Relaxed structures from a DFT study of S at the coincidence interface of Ir(111) with Si-terminated 3C-SiC(111)

They can include metastable forms and reference structures, such as a clean host or a free molecule. Learned potentials proposed many of the starting structures, and made any amorphous part.

A periodic cell (C36Ir72SSi36), relaxed in r2SCAN with the first 30 atoms held:
145
Lattice="8.1561 4.7089 0 -8.1561 4.7089 0 0 0 23.4848" pbc="T T T"
Si -2.705 1.571 20.454
Si -0.006 3.128 20.454
Si -2.704 4.687 20.454
Si 2.733 4.686 20.454
Si -5.423 6.28 20.454
Si 0.014 6.28 20.454
Si -2.725 7.837 20.454
Si 2.712 7.837 20.454
Si 0.015 9.395 20.454
C -1.805 3.129 20.968
C 3.632 3.129 20.968
C 0.914 7.838 20.968
C 0.914 1.559 21.086
C -4.524 4.698 21.055
C 0.914 4.698 21.055
C 6.351 4.698 21.055
C -1.805 6.268 21.086
C 3.632 6.268 21.086
Ir -0.452 0.756 23.014
Ir -4.537 3.143 23.014
Ir 0.901 3.143 23.014
Ir -5.864 5.487 23.014
Ir -3.17 5.465 23.014
Ir -0.427 5.487 23.014
Ir 2.267 5.465 23.014
Ir 5.011 5.487 23.014
Ir -1.818 7.852 23.014
Ir -1.805 3.129 23.057
Ir 3.632 3.129 23.057
Ir 0.914 7.838 23.057
Ir -3.171 2.335 1.731
Ir -0.432 2.339 1.733
Ir 2.263 2.334 1.731
Ir -7.248 4.714 1.732
Ir -4.529 4.701 1.667
Ir -1.81 4.711 1.732
Ir 0.912 4.692 1.667
Ir 3.627 4.71 1.731
Ir 6.354 4.7 1.667
Ir -3.153 7.049 1.733
Ir -0.453 7.044 1.732
Ir 2.284 7.05 1.732
Ir -1.805 1.561 3.917
Ir -5.884 3.913 3.916
Ir -3.181 3.921 3.901
Ir -0.446 3.917 3.914
Ir 2.274 3.914 3.917
Ir 5.007 3.925 3.9
Ir -4.521 6.268 3.915
Ir 0.916 6.25 3.901
Ir 3.632 6.269 3.949
Ir -0.447 8.621 3.915
Ir 0.914 1.56 3.958
Ir -1.805 6.269 3.951
Ir -0.446 0.788 6.138
Ir -4.524 3.14 6.135
Ir 0.926 3.124 6.138
Ir -1.843 3.15 6.106
Ir 3.67 3.153 6.106
Ir -5.892 5.477 6.139
Ir -3.178 5.494 6.135
Ir -0.445 5.467 6.134
Ir 2.266 5.476 6.135
Ir 5.004 5.481 6.135
Ir -1.788 7.846 6.135
Ir 0.918 7.795 6.106
Ir -0.669 2.478 8.308
Ir 2.502 2.475 8.309
Ir -7.241 4.438 8.308
Ir -3.22 2.356 8.361
Ir -4.521 4.703 8.366
Ir -1.827 4.743 8.36
Ir 0.913 4.699 8.365
Ir 3.672 4.744 8.361
Ir 6.355 4.698 8.364
Ir -0.47 7.012 8.36
Ir 2.294 6.999 8.362
Ir -3.114 7.052 8.36
S 0.915 1.56 9.373
Ir 3.636 6.269 10.538
Ir -1.89 1.57 10.65
Ir -5.846 3.835 10.648
Ir -0.446 3.9 10.633
Ir 5.03 3.869 10.615
Ir -3.143 3.969 10.615
Ir 2.325 3.986 10.648
Ir -4.534 6.278 10.634
Ir -1.804 6.271 10.556
Ir 0.857 6.26 10.615
Ir -0.431 8.629 10.633
Ir 0.915 1.558 11.451
Si -2.637 1.556 12.922
Si -5.462 3.194 12.922
Si 5.408 3.198 12.905
Si -2.751 4.632 12.905
Si 2.688 4.637 12.922
Si 0.087 6.267 12.905
Si -0.047 3.226 12.996
Si -5.317 6.268 12.997
Si -0.047 9.311 12.997
C -1.804 6.268 13.436
C 3.633 6.268 13.454
C 0.915 1.56 13.625
C -1.819 3.131 13.634
C 3.642 3.141 13.634
C -4.513 4.689 13.639
C 0.918 4.712 13.639
C 6.339 4.695 13.639
C 0.921 7.824 13.634
Si -1.804 6.268 15.411
Si 3.633 6.268 15.419
Si 0.915 1.559 15.473
Si -1.809 3.128 15.487
Si 3.635 3.134 15.487
Si -4.521 4.695 15.492
Si 0.917 4.702 15.492
Si 6.348 4.699 15.492
Si 0.918 7.834 15.487
C -0.897 1.562 16.091
C -3.62 3.118 16.079
C 1.822 3.127 16.091
C -6.338 4.698 16.091
C -0.905 4.706 16.071
C 4.532 4.707 16.079
C -3.607 6.271 16.071
C 1.832 6.27 16.079
C -0.9 7.828 16.071
Si -0.897 1.561 17.964
Si -3.62 3.121 17.959
Si 1.821 3.127 17.964
Si -6.338 4.699 17.964
Si -0.904 4.704 17.954
Si 4.534 4.704 17.958
Si -3.61 6.27 17.954
Si 1.828 6.27 17.958
Si -0.9 7.831 17.954
C -5.419 3.128 18.569
C 0.016 3.131 18.566
C -2.717 4.706 18.563
C 2.722 4.708 18.569
C -5.432 6.259 18.566
C 0.004 6.259 18.563
C 5.439 6.259 18.569
C -2.701 7.839 18.563
C 0.001 9.414 18.566

A periodic cell (C36Ir72SSi36), relaxed in r2SCAN with the first 30 atoms held:
145
Lattice="8.1561 4.7089 0 -8.1561 4.7089 0 0 0 23.4848" pbc="T T T"
Si -2.705 1.571 20.454
Si -0.006 3.128 20.454
Si -2.704 4.687 20.454
Si 2.733 4.686 20.454
Si -5.423 6.28 20.454
Si 0.014 6.28 20.454
Si -2.725 7.837 20.454
Si 2.712 7.837 20.454
Si 0.015 9.395 20.454
C -1.805 3.129 20.968
C 3.632 3.129 20.968
C 0.914 7.838 20.968
C 0.914 1.559 21.086
C -4.524 4.698 21.055
C 0.914 4.698 21.055
C 6.351 4.698 21.055
C -1.805 6.268 21.086
C 3.632 6.268 21.086
Ir -0.452 0.756 23.014
Ir -4.537 3.143 23.014
Ir 0.901 3.143 23.014
Ir -5.864 5.487 23.014
Ir -3.17 5.465 23.014
Ir -0.427 5.487 23.014
Ir 2.267 5.465 23.014
Ir 5.011 5.487 23.014
Ir -1.818 7.852 23.014
Ir -1.805 3.129 23.057
Ir 3.632 3.129 23.057
Ir 0.914 7.838 23.057
Ir -3.186 2.332 1.723
Ir -0.446 2.331 1.724
Ir 2.251 2.329 1.723
Ir -7.262 4.706 1.729
Ir -4.538 4.694 1.664
Ir -1.827 4.706 1.723
Ir 0.899 4.695 1.667
Ir 3.613 4.707 1.723
Ir 6.338 4.693 1.665
Ir -3.167 7.046 1.727
Ir -0.467 7.039 1.725
Ir 2.268 7.048 1.726
Ir -1.832 1.55 3.903
Ir 0.887 1.552 3.942
Ir -5.908 3.91 3.915
Ir -3.198 3.909 3.905
Ir -0.47 3.903 3.892
Ir 2.244 3.906 3.902
Ir 4.966 3.912 3.901
Ir -4.548 6.256 3.902
Ir -1.831 6.256 3.931
Ir 0.889 6.258 3.91
Ir 3.598 6.266 3.925
Ir -0.474 8.618 3.91
Ir -0.488 0.77 6.12
Ir -4.557 3.123 6.127
Ir -1.853 3.131 6.125
Ir 0.888 3.125 6.11
Ir 3.607 3.125 6.128
Ir -5.915 5.466 6.125
Ir -3.207 5.483 6.117
Ir -0.487 5.454 6.104
Ir 2.23 5.476 6.12
Ir 4.939 5.473 6.095
Ir -1.836 7.826 6.104
Ir 0.884 7.824 6.145
Ir -3.217 2.338 8.329
Ir -0.529 2.339 8.28
Ir 2.256 2.339 8.282
Ir -7.289 4.692 8.347
Ir -4.565 4.686 8.348
Ir -1.855 4.675 8.325
Ir 0.865 4.681 8.335
Ir 3.585 4.679 8.32
Ir 6.266 4.723 8.251
Ir -3.222 7.03 8.333
Ir -0.485 6.981 8.254
Ir 2.232 7.013 8.339
Ir -0.774 8.447 10.312
Ir 0.855 1.844 10.398
Ir -1.897 6.187 10.528
Ir 3.613 6.184 10.498
Ir -1.897 1.531 10.579
Ir -5.735 3.743 10.608
Ir -3.152 3.931 10.604
Ir -0.52 3.923 10.636
Ir 2.271 3.978 10.617
Ir -4.657 6.262 10.611
Ir 0.783 6.259 10.604
Ir 4.896 3.849 10.656
S -7.469 4.722 11.44
Si -2.573 1.578 12.886
Si 0.031 3.209 12.933
Si 5.465 3.205 12.91
Si -2.691 4.643 12.889
Si 2.744 4.647 12.901
Si 0.128 6.275 12.915
Si -5.377 3.183 12.954
Si -5.287 6.304 12.962
Si -8.068 4.725 13.427
C -1.755 6.284 13.449
C 3.699 6.267 13.461
C -1.753 3.139 13.614
C 3.697 3.159 13.638
C -4.464 4.711 13.629
C 0.973 4.717 13.627
C 6.41 4.716 13.65
C 1.008 1.648 13.654
C 0.993 7.82 13.702
Si -1.768 6.277 15.414
Si 3.68 6.275 15.423
Si 0.984 1.62 15.53
Si -1.765 3.14 15.47
Si 3.678 3.147 15.49
Si -4.478 4.71 15.486
Si 0.96 4.711 15.486
Si 6.376 4.714 15.522
Si 0.976 7.819 15.543
C -0.855 1.579 16.099
C -3.579 3.129 16.072
C 1.878 3.165 16.126
C -6.294 4.714 16.105
C -0.866 4.715 16.067
C 4.57 4.718 16.089
C -3.57 6.283 16.074
C 1.881 6.265 16.1
C -0.863 7.837 16.084
Si -0.874 1.571 17.972
Si -3.594 3.129 17.955
Si 1.852 3.145 17.986
Si -6.31 4.707 17.975
Si -0.88 4.71 17.952
Si 4.559 4.711 17.969
Si -3.587 6.276 17.956
Si 1.856 6.271 17.973
Si -0.878 7.836 17.965
C -2.696 1.558 18.569
C -5.396 3.133 18.571
C 0.039 3.14 18.569
C -8.134 4.712 18.567
C -2.696 4.712 18.561
C 2.749 4.717 18.582
C -5.41 6.268 18.57
C 0.025 6.263 18.564
C -2.682 7.844 18.566

A slab (C36Ir72SSi36, net moment 5.7 μB), relaxed in r2SCAN with the first 30 atoms held:
145
Lattice="8.1561 4.7089 0 -8.1561 4.7089 0 0 0 34.1" pbc="T T F"
Si -2.704 1.57 14.015
Si -0.006 3.127 14.015
Si -2.704 4.686 14.015
Si 2.734 4.686 14.015
Si -5.423 6.279 14.015
Si 0.014 6.279 14.015
Si -2.725 7.836 14.015
Si 2.713 7.836 14.015
Si 0.015 9.395 14.015
C -1.805 3.128 14.529
C 3.633 3.128 14.529
C 0.914 7.837 14.529
C 0.914 1.558 14.646
C -4.523 4.697 14.616
C 0.914 4.697 14.616
C 6.351 4.697 14.616
C -1.805 6.267 14.646
C 3.633 6.267 14.646
Ir -0.451 0.755 16.574
Ir -4.536 3.142 16.574
Ir -1.805 3.128 16.617
Ir 0.901 3.142 16.574
Ir 3.633 3.128 16.617
Ir -5.864 5.487 16.574
Ir -3.17 5.464 16.574
Ir -0.426 5.486 16.574
Ir 2.267 5.464 16.574
Ir 5.011 5.486 16.574
Ir 0.914 7.837 16.617
Ir -1.818 7.851 16.574
S -0.897 1.55 4.829
Si -5.414 3.153 6.409
Si 2.742 4.672 6.409
Si -0.022 6.267 6.409
Si -2.713 4.701 6.504
Si -5.427 6.266 6.505
Si -2.712 7.834 6.505
Si -0.057 0.099 6.551
Si -2.583 1.557 6.551
Si -0.055 3.017 6.553
C 0.887 4.651 6.949
C 3.687 6.267 6.949
C 0.887 7.883 6.946
C 3.632 3.129 7.075
C -4.524 4.696 7.078
C -1.803 6.267 7.079
C 0.938 1.558 7.171
C -1.817 3.148 7.166
C 6.339 4.676 7.172
Si 0.903 4.678 8.939
Si 3.655 6.267 8.939
Si 0.903 7.856 8.935
Si -1.811 3.139 9.049
Si 3.632 3.129 8.988
Si -4.524 4.696 8.991
Si -1.803 6.267 8.992
Si 0.927 1.558 9.054
Si 6.344 4.685 9.053
C 1.819 6.268 9.493
C -0.9 1.56 9.621
C -3.625 3.124 9.591
C 1.824 3.139 9.592
C -6.335 4.684 9.592
C -0.891 4.702 9.592
C 4.527 4.699 9.592
C -3.619 6.269 9.584
C -0.887 7.83 9.592
Si -0.9 1.56 11.521
Si -3.622 3.124 11.504
Si 1.822 3.136 11.504
Si -6.337 4.688 11.504
Si -0.892 4.699 11.504
Si 4.531 4.699 11.504
Si -3.618 6.269 11.498
Si 1.819 6.269 11.469
Si -0.89 7.833 11.504
C 0.019 3.129 12.099
C -2.714 4.705 12.089
C 2.719 4.713 12.087
C -5.437 6.26 12.089
C 0.01 6.26 12.087
C 5.436 6.259 12.098
C -2.701 7.837 12.089
C 2.731 7.828 12.086
C 0.006 9.413 12.098
Ir -4.527 4.697 18.725
Ir 0.91 4.697 18.726
Ir 6.348 4.696 18.725
Ir -3.174 2.334 18.791
Ir -0.435 2.339 18.792
Ir 2.263 2.334 18.791
Ir -7.249 4.711 18.792
Ir -1.812 4.711 18.792
Ir 3.625 4.711 18.792
Ir -3.153 7.048 18.792
Ir -0.456 7.042 18.791
Ir 2.284 7.048 18.792
Ir -1.806 1.559 20.985
Ir 0.913 1.56 21.019
Ir -5.881 3.915 20.983
Ir -3.166 3.915 20.985
Ir -0.444 3.915 20.984
Ir 2.271 3.915 20.984
Ir 4.993 3.915 20.983
Ir -4.524 6.268 20.985
Ir -1.806 6.268 21.019
Ir 0.913 6.268 20.985
Ir 3.632 6.268 21.019
Ir -0.447 8.624 20.985
Ir -0.449 0.777 23.223
Ir -4.522 3.131 23.223
Ir -1.806 3.131 23.226
Ir 0.915 3.131 23.223
Ir 3.631 3.131 23.226
Ir -5.884 5.483 23.223
Ir -3.167 5.486 23.223
Ir -0.447 5.483 23.223
Ir 2.27 5.486 23.223
Ir 4.991 5.483 23.223
Ir -1.804 7.84 23.223
Ir 0.913 7.84 23.226
Ir -3.165 2.346 25.433
Ir -0.447 2.347 25.433
Ir 2.273 2.346 25.433
Ir -7.244 4.701 25.433
Ir -4.525 4.701 25.428
Ir -1.806 4.701 25.433
Ir 0.913 4.701 25.428
Ir 3.631 4.701 25.433
Ir 6.35 4.701 25.427
Ir -3.166 7.056 25.433
Ir -0.446 7.055 25.433
Ir 2.272 7.056 25.433
Ir -1.807 1.562 27.603
Ir 0.913 1.563 27.603
Ir -5.883 3.917 27.602
Ir -3.165 3.918 27.602
Ir -0.445 3.917 27.602
Ir 2.272 3.918 27.602
Ir 4.992 3.917 27.602
Ir -4.526 6.271 27.602
Ir -1.806 6.271 27.603
Ir 0.912 6.271 27.603
Ir 3.631 6.272 27.603
Ir -0.447 8.627 27.602

A slab (C36Ir72SSi36, net moment 8.7 μB), relaxed in r2SCAN with the first 30 atoms held:
145
Lattice="8.1561 4.7089 0 -8.1561 4.7089 0 0 0 34.1" pbc="T T F"
Si -2.704 1.57 14.015
Si -0.006 3.127 14.015
Si -2.704 4.686 14.015
Si 2.734 4.686 14.015
Si -5.423 6.279 14.015
Si 0.014 6.279 14.015
Si -2.725 7.836 14.015
Si 2.713 7.836 14.015
Si 0.015 9.395 14.015
C -1.805 3.128 14.529
C 3.633 3.128 14.529
C 0.914 7.837 14.529
C 0.914 1.558 14.646
C -4.523 4.697 14.616
C 0.914 4.697 14.616
C 6.351 4.697 14.616
C -1.805 6.267 14.646
C 3.633 6.267 14.646
Ir -0.451 0.755 16.574
Ir -4.536 3.142 16.574
Ir -1.805 3.128 16.617
Ir 0.901 3.142 16.574
Ir 3.633 3.128 16.617
Ir -5.864 5.487 16.574
Ir -3.17 5.464 16.574
Ir -0.426 5.486 16.574
Ir 2.267 5.464 16.574
Ir 5.011 5.486 16.574
Ir 0.914 7.837 16.617
Ir -1.818 7.851 16.574
Si 0.008 3.128 6.496
Si -2.711 4.698 6.496
Si 2.726 4.698 6.496
Si -5.43 6.267 6.496
Si 0.007 6.267 6.496
Si 5.445 6.267 6.496
Si -2.71 7.837 6.496
Si 2.727 7.837 6.496
Si 0.007 9.407 6.496
C 0.914 1.558 7.087
C -1.805 3.128 7.083
C 3.633 3.128 7.083
C -4.523 4.698 7.087
C 0.914 4.698 7.087
C 6.351 4.698 7.087
C -1.805 6.267 7.087
C 3.633 6.267 7.087
C 0.914 7.837 7.083
Si 0.914 1.558 8.994
Si -1.805 3.128 8.99
Si 3.633 3.128 8.99
Si -4.523 4.698 8.994
Si 0.914 4.698 8.994
Si 6.351 4.698 8.994
Si -1.805 6.267 8.994
Si 3.633 6.267 8.994
Si 0.914 7.837 8.99
C -0.9 1.561 9.598
C -3.614 3.128 9.598
C 1.823 3.128 9.598
C -6.337 4.695 9.598
C -0.9 4.695 9.598
C 4.538 4.695 9.598
C -3.619 6.269 9.598
C 1.819 6.269 9.598
C -0.896 7.837 9.598
Si -0.9 1.56 11.5
Si -3.615 3.128 11.5
Si 1.822 3.128 11.5
Si -6.337 4.696 11.5
Si -0.899 4.696 11.5
Si 4.538 4.696 11.5
Si -3.619 6.269 11.5
Si 1.819 6.269 11.5
Si -0.897 7.837 11.5
C 0.018 3.127 12.104
C -8.152 4.707 12.104
C -2.715 4.707 12.104
C 2.722 4.707 12.104
C -5.436 6.259 12.104
C 0.001 6.259 12.104
C 5.439 6.259 12.104
C -2.701 7.836 12.104
C 2.737 7.835 12.104
Ir -4.525 4.695 18.726
Ir 0.912 4.695 18.725
Ir 6.349 4.695 18.726
Ir -3.173 2.332 18.79
Ir -0.434 2.337 18.792
Ir 2.265 2.332 18.792
Ir -7.247 4.709 18.79
Ir -1.81 4.708 18.792
Ir 3.628 4.708 18.792
Ir -3.152 7.046 18.79
Ir -0.454 7.042 18.792
Ir 2.285 7.047 18.793
Ir -1.804 1.556 20.985
Ir 0.915 1.559 21.016
Ir -5.88 3.912 20.984
Ir -3.163 3.91 20.985
Ir -0.44 3.913 20.983
Ir 2.272 3.913 20.985
Ir 4.995 3.91 20.984
Ir -4.522 6.265 20.985
Ir -1.801 6.263 21.016
Ir 0.915 6.262 20.984
Ir 3.631 6.263 21.015
Ir -0.443 8.62 20.985
Ir -0.447 0.767 23.217
Ir -4.515 3.128 23.217
Ir -1.802 3.125 23.231
Ir 0.919 3.12 23.226
Ir 3.636 3.125 23.232
Ir -5.879 5.474 23.216
Ir -3.168 5.481 23.217
Ir -0.447 5.48 23.225
Ir 2.277 5.482 23.225
Ir 4.999 5.479 23.217
Ir -1.803 7.837 23.216
Ir 0.917 7.834 23.232
Ir -3.16 2.339 25.421
Ir -0.437 2.347 25.439
Ir 2.274 2.348 25.437
Ir -7.239 4.695 25.423
Ir -4.521 4.694 25.426
Ir -1.792 4.695 25.439
Ir 0.916 4.693 25.406
Ir 3.626 4.694 25.438
Ir 6.354 4.693 25.426
Ir -3.159 7.048 25.423
Ir -0.436 7.041 25.437
Ir 2.273 7.04 25.438
Ir -1.803 1.545 27.6
Ir 0.919 1.515 27.592
Ir -5.871 3.914 27.6
Ir -3.169 3.913 27.6
Ir 5.005 3.912 27.599
Ir -4.521 6.253 27.599
Ir -1.835 6.283 27.592
Ir 3.669 6.283 27.591
Ir -0.451 8.623 27.599
Ir -0.482 3.886 27.679
Ir 2.318 3.884 27.682
Ir 0.917 6.311 27.681
S 0.918 4.694 29.301

A slab (C36Ir72SSi36, net moment 8.7 μB), relaxed in r2SCAN with the first 30 atoms held:
145
Lattice="8.1561 4.7089 0 -8.1561 4.7089 0 0 0 34.1" pbc="T T F"
Si -2.704 1.57 14.015
Si -0.006 3.127 14.015
Si -2.704 4.686 14.015
Si 2.734 4.686 14.015
Si -5.423 6.279 14.015
Si 0.014 6.279 14.015
Si -2.725 7.836 14.015
Si 2.713 7.836 14.015
Si 0.015 9.395 14.015
C -1.805 3.128 14.529
C 3.633 3.128 14.529
C 0.914 7.837 14.529
C 0.914 1.558 14.646
C -4.523 4.697 14.616
C 0.914 4.697 14.616
C 6.351 4.697 14.616
C -1.805 6.267 14.646
C 3.633 6.267 14.646
Ir -0.451 0.755 16.574
Ir -4.536 3.142 16.574
Ir -1.805 3.128 16.617
Ir 0.901 3.142 16.574
Ir 3.633 3.128 16.617
Ir -5.864 5.487 16.574
Ir -3.17 5.464 16.574
Ir -0.426 5.486 16.574
Ir 2.267 5.464 16.574
Ir 5.011 5.486 16.574
Ir 0.914 7.837 16.617
Ir -1.818 7.851 16.574
Si 0.008 3.128 6.496
Si -2.711 4.698 6.496
Si 2.726 4.698 6.496
Si -5.43 6.267 6.496
Si 0.007 6.267 6.496
Si 5.445 6.267 6.496
Si -2.71 7.837 6.496
Si 2.727 7.837 6.496
Si 0.007 9.407 6.496
C 0.914 1.558 7.087
C -1.805 3.128 7.083
C 3.633 3.128 7.083
C -4.523 4.698 7.086
C 0.914 4.698 7.087
C 6.351 4.698 7.087
C -1.805 6.267 7.087
C 3.633 6.267 7.087
C 0.914 7.837 7.083
Si 0.914 1.558 8.994
Si -1.805 3.128 8.99
Si 3.633 3.128 8.99
Si -4.523 4.698 8.994
Si 0.914 4.698 8.994
Si 6.351 4.698 8.994
Si -1.805 6.267 8.994
Si 3.633 6.267 8.994
Si 0.914 7.837 8.99
C -0.9 1.561 9.598
C -3.614 3.128 9.598
C 1.823 3.128 9.598
C -6.337 4.695 9.598
C -0.9 4.695 9.598
C 4.538 4.695 9.598
C -3.619 6.269 9.598
C 1.819 6.269 9.598
C -0.896 7.837 9.598
Si -0.899 1.56 11.5
Si -3.615 3.128 11.5
Si 1.822 3.128 11.5
Si -6.337 4.696 11.5
Si -0.899 4.696 11.5
Si 4.538 4.696 11.5
Si -3.618 6.269 11.5
Si 1.819 6.269 11.5
Si -0.897 7.837 11.5
C 0.018 3.127 12.104
C -8.152 4.707 12.104
C -2.715 4.707 12.104
C 2.722 4.707 12.104
C -5.436 6.259 12.104
C 0.001 6.259 12.104
C 5.439 6.259 12.104
C -2.701 7.835 12.104
C 2.737 7.836 12.104
Ir -4.526 4.695 18.726
Ir 0.911 4.697 18.726
Ir 6.347 4.695 18.729
Ir -3.175 2.333 18.79
Ir -0.435 2.34 18.795
Ir 2.263 2.333 18.79
Ir -7.247 4.708 18.794
Ir -1.811 4.71 18.79
Ir 3.625 4.709 18.791
Ir -3.154 7.046 18.791
Ir -0.456 7.042 18.79
Ir 2.284 7.048 18.79
Ir -1.804 1.556 20.986
Ir 0.912 1.557 21.02
Ir -5.881 3.913 20.986
Ir -3.163 3.911 20.983
Ir -0.444 3.913 20.986
Ir 2.269 3.912 20.983
Ir 4.994 3.913 20.985
Ir -4.527 6.264 20.983
Ir -1.806 6.27 21.017
Ir 0.913 6.269 20.983
Ir 3.635 6.265 21.018
Ir -0.447 8.624 20.986
Ir -0.448 0.774 23.229
Ir -4.532 3.136 23.203
Ir -1.807 3.126 23.234
Ir 0.919 3.127 23.229
Ir 3.644 3.134 23.206
Ir -5.883 5.484 23.229
Ir -3.166 5.484 23.223
Ir -0.444 5.468 23.203
Ir 2.272 5.483 23.223
Ir 4.992 5.483 23.229
Ir -1.801 7.836 23.23
Ir 0.911 7.836 23.234
Ir -3.16 2.342 25.432
Ir -0.446 2.337 25.441
Ir 2.271 2.342 25.429
Ir -7.247 4.7 25.441
Ir -4.526 4.695 25.423
Ir -1.801 4.698 25.427
Ir 0.91 4.696 25.423
Ir 3.633 4.695 25.428
Ir 6.356 4.7 25.435
Ir -3.166 7.054 25.428
Ir -0.444 7.056 25.432
Ir 2.276 7.055 25.428
Ir -5.837 3.886 27.6
Ir -3.162 3.918 27.595
Ir 2.27 3.917 27.596
Ir 4.948 3.886 27.599
Ir -0.445 3.965 27.6
Ir -4.522 6.262 27.596
Ir -1.81 6.268 27.598
Ir 0.918 6.266 27.596
Ir 3.63 6.262 27.598
Ir -1.842 1.578 27.68
Ir 0.949 1.579 27.68
Ir -0.446 8.58 27.68
S -0.448 0.771 29.312

A slab (C36Ir71SSi36, net moment 5.7 μB), relaxed in r2SCAN with the first 30 atoms held:
144
Lattice="8.1561 4.7089 0 -8.1561 4.7089 0 0 0 34.1" pbc="T T F"
Si -2.704 1.57 14.015
Si -0.006 3.127 14.015
Si -2.704 4.686 14.015
Si 2.734 4.686 14.015
Si -5.423 6.279 14.015
Si 0.014 6.279 14.015
Si -2.725 7.836 14.015
Si 2.713 7.836 14.015
Si 0.015 9.395 14.015
C -1.805 3.128 14.529
C 3.633 3.128 14.529
C 0.914 7.837 14.529
C 0.914 1.558 14.646
C -4.523 4.697 14.616
C 0.914 4.697 14.616
C 6.351 4.697 14.616
C -1.805 6.267 14.646
C 3.633 6.267 14.646
Ir -0.451 0.755 16.574
Ir -4.536 3.142 16.574
Ir -1.805 3.128 16.617
Ir 0.901 3.142 16.574
Ir 3.633 3.128 16.617
Ir -5.864 5.487 16.574
Ir -3.17 5.464 16.574
Ir -0.426 5.486 16.574
Ir 2.267 5.464 16.574
Ir 5.011 5.486 16.574
Ir 0.914 7.837 16.617
Ir -1.818 7.851 16.574
S -0.895 4.705 4.83
Si 2.741 1.584 6.409
Si 8.134 4.698 6.409
Si 2.742 7.811 6.409
Si 2.73 4.698 6.505
Si 5.443 6.264 6.504
Si -2.712 7.84 6.505
Si -0.055 3.239 6.552
Si -2.583 4.699 6.552
Si -0.056 6.156 6.552
C 0.887 1.605 6.949
C -4.469 4.698 6.949
C 0.887 7.79 6.946
C 3.632 3.127 7.075
C 6.353 4.698 7.078
C 3.632 6.269 7.079
C -1.817 3.107 7.167
C 0.938 4.698 7.171
C -1.816 6.288 7.172
Si 0.903 1.578 8.939
Si -4.501 4.698 8.939
Si 0.903 7.818 8.936
Si -1.811 3.116 9.049
Si 3.632 3.126 8.988
Si 6.353 4.697 8.992
Si 3.632 6.269 8.992
Si 0.927 4.697 9.053
Si -1.811 6.279 9.054
C -6.337 4.696 9.493
C -0.891 1.553 9.592
C -3.625 3.132 9.592
C 1.824 3.117 9.592
C -0.9 4.695 9.621
C 4.538 4.695 9.584
C -3.629 6.265 9.592
C 1.82 6.28 9.592
C -0.887 7.844 9.592
Si -0.893 1.556 11.504
Si -3.622 3.132 11.504
Si 1.822 3.12 11.505
Si -6.337 4.696 11.469
Si -0.9 4.696 11.521
Si 4.538 4.696 11.498
Si -3.625 6.265 11.504
Si 1.819 6.277 11.504
Si -0.89 7.841 11.505
C -5.425 3.133 12.087
C 0.018 3.124 12.099
C -8.144 4.706 12.087
C -2.718 4.707 12.099
C 2.721 4.706 12.089
C -5.439 6.253 12.087
C 0.003 6.262 12.098
C 5.44 6.261 12.089
C -2.701 7.834 12.089
Ir -4.523 4.696 18.725
Ir 0.912 4.697 18.722
Ir 6.35 4.699 18.725
Ir -3.175 2.332 18.793
Ir -0.431 2.342 18.788
Ir 2.27 2.333 18.793
Ir -7.247 4.712 18.792
Ir -1.807 4.711 18.787
Ir 3.628 4.711 18.793
Ir -3.15 7.048 18.792
Ir -0.452 7.047 18.793
Ir 2.286 7.048 18.793
Ir -1.8 1.561 20.98
Ir 0.917 1.563 21.014
Ir -5.877 3.917 20.979
Ir -3.16 3.916 20.979
Ir -0.439 3.916 20.988
Ir 2.274 3.916 20.98
Ir 4.998 3.916 20.979
Ir -4.514 6.265 20.993
Ir -1.799 6.267 21.014
Ir 0.917 6.267 20.98
Ir 3.632 6.267 21.028
Ir -0.443 8.631 20.993
Ir -0.442 0.776 23.215
Ir -4.513 3.138 23.225
Ir -1.794 3.134 23.224
Ir 0.92 3.134 23.222
Ir 3.637 3.137 23.227
Ir -5.882 5.484 23.223
Ir -3.162 5.487 23.216
Ir -0.439 5.482 23.221
Ir 2.278 5.487 23.218
Ir 5.004 5.483 23.225
Ir -1.799 7.837 23.223
Ir 0.924 7.836 23.227
Ir -3.133 2.36 25.433
Ir 2.26 2.36 25.433
Ir -7.245 4.696 25.418
Ir -4.514 4.716 25.415
Ir 3.64 4.713 25.419
Ir 6.372 4.696 25.415
Ir -3.167 7.05 25.418
Ir -0.437 7.031 25.433
Ir 2.291 7.051 25.419
Ir -0.437 2.382 25.465
Ir -1.766 4.685 25.466
Ir 0.891 4.684 25.461
Ir -1.798 1.546 27.569
Ir 0.927 1.545 27.57
Ir -5.87 3.919 27.598
Ir -3.17 3.925 27.569
Ir 2.303 3.927 27.569
Ir 5.004 3.92 27.598
Ir -4.519 6.273 27.598
Ir -1.81 6.285 27.571
Ir 0.939 6.285 27.569
Ir 3.644 6.274 27.596
Ir -0.437 8.624 27.598
